Relaxed structures from a DFT study of these cases:
- the reaction Ga* + PMe3(g) → Ga(PMe3)* at a top Ga atom (originally bonded to 3 F and 2 O) on fluorinated β-Ga2O3(010), with 11.6 F per nm²
- the reaction Ga(PMe3)* + 3 F* → Ga vacancy + GaF3(PMe3)(g) at a top Ga atom (originally bonded to 3 F and 2 O) on fluorinated β-Ga2O3(010), with 11.6 F per nm²
- the reaction Ga* + 3 F* → Ga vacancy + GaF3(g) at a top Ga atom (originally bonded to 3 F and 2 O) on fluorinated β-Ga2O3(010), with 11.6 F per nm²
- the reaction Ga* + 3 F* + PMe3(g) → Ga vacancy + GaF3(PMe3)(g) at a top Ga atom (originally bonded to 3 F and 2 O) on fluorinated β-Ga2O3(010), with 11.6 F per nm²
- the vacancy left by removing a top Ga atom (originally bonded to 3 F and 2 O) and 3 F on fluorinated β-Ga2O3(010), with 11.6 F per nm²
- a top Ga atom (originally bonded to 3 F and 2 O) carrying 1 PMe3 on fluorinated β-Ga2O3(010), with 11.6 F per nm²

They can include metastable forms and reference structures, such as a clean host or a free molecule. Learned potentials proposed many of the starting structures, and made any amorphous part.

A slab (C3F32Ga48H9O56P), relaxed in r2SCAN+rVV10 with the first 48 atoms held:
149
Lattice="11.595 0 0 -2.9132 11.8541 0 0 0 30" pbc="T T F"
F 0.421 1.846 6.002
F 6.207 1.847 6.006
F 2.45 10.017 6.001
F 8.243 10.016 6
F 1.438 5.93 6.186
F 7.235 5.929 6.186
F 4.337 5.929 6.371
F 10.134 5.93 6.371
Ga 0.072 5.023 7.224
Ga 5.868 5.022 7.224
Ga 2.802 6.839 7.224
Ga 8.6 6.838 7.224
F 1.545 0.019 7.572
F 7.342 0.02 7.572
Ga 1.18 1.976 7.566
Ga 6.975 1.976 7.567
O 1.456 3.825 7.609
F 4.438 3.794 7.647
O 7.253 3.825 7.608
F 10.237 3.793 7.646
O 1.418 8.035 7.608
O 7.216 8.034 7.609
F -1.565 8.067 7.646
F 4.232 8.066 7.645
Ga 1.692 9.885 7.566
Ga 7.489 9.884 7.566
F 1.327 11.842 7.574
F 7.126 11.844 7.573
O 0.003 5.939 8.832
O 2.871 5.923 8.832
O 5.801 5.938 8.832
O 8.669 5.922 8.832
O 2.711 2.022 8.922
O 8.508 2.022 8.923
Ga 2.882 4.02 8.894
Ga 8.68 4.019 8.893
Ga -0.009 7.841 8.893
Ga 5.79 7.84 8.894
O 0.161 9.838 8.921
O 5.959 9.839 8.92
Ga 4.268 1.071 9.055
Ga 10.066 1.071 9.054
O 0.104 1.823 9.086
O 5.9 1.823 9.087
O 2.77 10.037 9.085
O 8.567 10.038 9.085
Ga -1.396 10.79 9.053
Ga 4.402 10.79 9.053
Ga -0.037 4.85 10.319
Ga 5.764 4.842 10.315
Ga 2.908 7.018 10.317
Ga 8.716 7.011 10.32
O 4.157 3.965 10.369
O 9.957 3.965 10.374
O -1.279 7.902 10.376
O 4.516 7.894 10.376
O 1.539 3.85 10.465
O 7.33 3.836 10.474
O 1.345 8.03 10.475
O 7.136 8.003 10.462
O 4.264 0.086 10.623
O 10.066 0.051 10.58
Ga 7.129 1.848 10.572
Ga 1.345 1.859 10.558
Ga 1.532 10.028 10.575
Ga 7.329 9.995 10.553
O -1.394 11.805 10.579
O 4.415 11.793 10.589
O 0.062 5.892 11.845
Ga 2.979 4.079 11.876
Ga 8.784 4.059 11.892
O 5.862 5.856 11.859
O 2.819 5.999 11.861
O 8.616 5.974 11.851
Ga -0.097 7.812 11.894
Ga 5.699 7.768 11.885
O 2.787 2.08 12.003
O 8.59 2.077 11.982
O 0.091 9.799 11.994
O 5.889 9.763 11.982
Ga 10.158 1.075 12.116
O 5.976 1.925 12.108
O 0.159 1.976 12.066
O 8.516 9.873 12.061
O 2.683 9.963 12.107
Ga -1.487 10.78 12.112
Ga 4.323 10.779 12.136
Ga 4.357 1.068 12.216
O 4.227 4.087 13.35
O 10.019 4.125 13.38
Ga 5.862 4.831 13.382
Ga 0.046 4.893 13.377
Ga 2.817 7.03 13.381
Ga 8.633 6.976 13.385
O -1.336 7.737 13.374
O 4.466 7.739 13.37
Ga 1.422 1.922 13.543
O 7.423 3.899 13.529
O 1.606 3.95 13.48
O 7.069 7.913 13.498
O 1.261 7.963 13.525
Ga 7.247 9.926 13.53
O 1.446 0.013 13.597
Ga 7.248 1.871 13.586
Ga 1.453 10.011 13.626
O 4.411 11.825 13.642
O 7.241 11.832 13.594
O 4.318 0.077 13.804
F 5.764 2.111 14.839
O 8.69 2.092 14.84
F -0.111 2.177 14.801
Ga 3.101 4.002 14.825
F 3.005 9.701 14.77
F 8.778 9.667 14.799
O 0.002 9.757 14.843
O 2.749 2.178 14.891
Ga 8.923 3.945 14.881
F 0.093 5.934 14.886
F 2.779 5.94 14.871
F 5.9 5.905 14.875
F 8.595 5.924 14.884
Ga -0.243 7.909 14.877
Ga 5.568 7.854 14.871
O 5.892 9.69 14.86
Ga 10.094 0.909 15.197
Ga -1.435 10.918 15.187
Ga 4.563 10.884 15.245
Ga 4.151 1.065 15.425
F 8.653 11.85 16.047
F 6.004 11.819 16.288
F 3.981 4.155 16.351
F 3.4 11.631 16.359
F -0.335 11.81 16.352
F 9.499 4.092 16.527
F 4.844 7.729 16.459
F -0.903 7.76 16.49
H 6.889 1.936 17.552
H 5.871 3.4 17.56
P 4.563 1.413 17.715
C 6.027 2.42 18.009
H 2.995 3.217 18.021
H 2.257 1.621 18.316
H 0.996 11.066 18.41
C 3.142 2.239 18.469
H 2.757 11.262 18.474
C 1.805 11.743 18.677
H 6.191 2.53 19.083
H 3.328 2.348 19.539
H 4.64 0.145 19.735

A molecule (C3F3GaH9P), relaxed in r2SCAN+rVV10:
17
C3F3GaH9P
Ga -1.101 1.641 -1.153
F 0.166 2.415 -2.103
F -2.285 0.746 -2.104
F -1.794 2.659 0.108
P 0.042 -0.057 0.044
C 1.425 0.59 1.013
C -1.045 -0.919 1.204
C 0.727 -1.318 -1.057
H 1.05 1.328 1.722
H 2.127 1.085 0.342
H 1.935 -0.209 1.553
H -0.505 -1.701 1.741
H -1.45 -0.198 1.914
H -1.874 -1.361 0.652
H -0.084 -1.762 -1.634
H 1.244 -2.095 -0.492
H 1.423 -0.845 -1.75
